Relaxed structures: In0.0625Al0.125Ga0.8125As0.3125Sb0.6875/InAs on InAs(001)

Each layer is strained to the substrate's lattice, and an alloy is one quasirandom cell.

Bulk In0.0625Al0.125Ga0.8125As0.3125Sb0.6875, strained in its (001) plane (2 Al, 5 As, 13 Ga, 1 In and 11 Sb atoms), relaxed in r2SCAN+rVV10:
32
Lattice="8.6069 0 0 0 8.6069 0 0 0 11.8399" pbc="T T T"
Ga 4.231 0.088 0.799
Ga 0.093 8.589 0.842
Ga 4.312 4.228 0.86
Ga 8.604 4.312 0.911
As 2.154 0.029 2.231
Sb 6.466 0.004 2.244
As 2.145 4.28 2.224
As 6.466 4.277 2.232
Ga 2.156 6.447 3.534
Al 2.051 2.165 3.607
Ga 6.444 6.341 3.588
Ga 6.548 2.242 3.688
As 0.012 2.175 5.085
Sb 4.293 2.18 5.086
Sb 4.304 6.43 5.075
Sb 8.598 6.44 5.086
Ga 8.582 0.108 6.528
Ga 8.598 4.202 6.553
Ga 4.307 4.311 6.613
Al 4.325 8.604 6.586
Sb 2.143 4.343 8.059
Sb 6.452 4.27 8.15
Sb 2.136 8.559 8.059
Sb 6.461 0.044 8.156
Ga 2.13 6.435 9.612
Ga 6.47 6.459 9.647
In 2.255 2.163 9.737
Ga 6.36 2.158 9.772
Sb 0.016 6.436 11.176
Sb 4.283 6.451 11.165
As 4.377 2.169 11.28
Sb 8.542 2.165 11.252

A superlattice of the two layers (3 Al, 33 As, 20 Ga, 25 In and 15 Sb atoms), relaxed in r2SCAN:
96
Lattice="8.6069 0 0 0 8.6069 0 0 0 36.019" pbc="T T T"
Ga 0.096 8.605 0.748
Ga 4.198 0.028 0.803
Ga 0.01 4.301 0.81
Ga 4.28 4.276 0.859
As 2.117 0.013 2.202
Sb 6.476 0.015 2.178
As 2.114 4.289 2.197
As 6.479 4.269 2.161
Ga 6.473 6.34 3.523
Ga 2.122 6.443 3.515
Al 2.04 2.163 3.567
Ga 6.548 2.244 3.636
Sb 4.291 2.177 5.042
Sb 4.313 6.43 5.01
As 0.004 2.172 5.057
Sb 8.585 6.439 5.08
Ga 8.572 0.113 6.512
Ga 8.595 4.194 6.534
Al 4.325 8.597 6.545
Ga 4.311 4.315 6.57
Sb 2.15 4.341 8.034
Sb 2.139 8.556 8.033
Sb 6.451 0.045 8.137
Sb 6.447 4.269 8.129
Ga 2.131 6.433 9.598
Ga 6.472 6.459 9.632
In 2.257 2.159 9.725
Ga 6.356 2.159 9.76
Sb 0.016 6.436 11.169
Sb 4.287 6.451 11.155
As 4.38 2.167 11.274
Sb 8.539 2.162 11.251
Ga 4.24 0.086 12.641
Ga 4.318 4.228 12.696
Ga 0.091 8.586 12.692
Ga 8.603 4.314 12.757
As 2.163 0.03 14.069
As 2.157 4.276 14.063
As 6.461 4.28 14.095
Sb 6.464 8.602 14.111
Ga 2.18 6.446 15.373
Al 2.061 2.163 15.461
Ga 6.429 6.335 15.486
Ga 6.554 2.242 15.557
As 0.032 2.18 16.924
Sb 4.291 2.177 16.943
Sb 0.029 6.437 16.91
Sb 4.276 6.43 16.976
In 0.008 0.089 18.564
In 0.036 4.225 18.609
In 4.311 0.018 18.683
In 4.277 4.286 18.736
As 2.127 0.021 20.165
As 6.494 0.021 20.16
As 2.121 4.283 20.228
As 6.493 4.289 20.167
In 2.146 2.136 21.747
In 6.466 2.153 21.722
In 2.128 6.472 21.705
In 6.488 6.459 21.685
As 4.312 6.462 23.204
As 4.312 2.149 23.25
As 8.603 2.149 23.269
As -0.001 6.461 23.258
In -0.001 -0.001 24.794
In 0.002 4.307 24.787
In 4.306 4.317 24.763
In 4.308 8.597 24.77
As 2.159 4.309 26.309
As 6.451 4.309 26.308
As 2.159 8.606 26.311
As 6.451 8.605 26.31
In 2.155 2.154 27.843
In 6.454 2.151 27.837
In 2.154 6.457 27.848
In 6.455 6.459 27.841
As 4.309 2.149 29.372
As 8.603 2.149 29.375
As 4.309 6.46 29.373
As 8.602 6.461 29.372
In 4.305 0.001 30.91
In 4.32 4.305 30.894
In 8.59 4.309 30.901
In 8.604 8.605 30.918
As 2.156 4.311 32.391
As 2.156 8.6 32.444
As 6.449 4.309 32.456
As 6.449 8.602 32.456
In 2.147 2.179 33.927
In 6.452 2.151 33.984
In 2.165 6.428 33.955
In 6.437 6.457 34.005
As 0.024 2.166 35.489
As 4.27 2.166 35.502
As 0.021 6.438 35.495
As 4.276 6.442 35.556
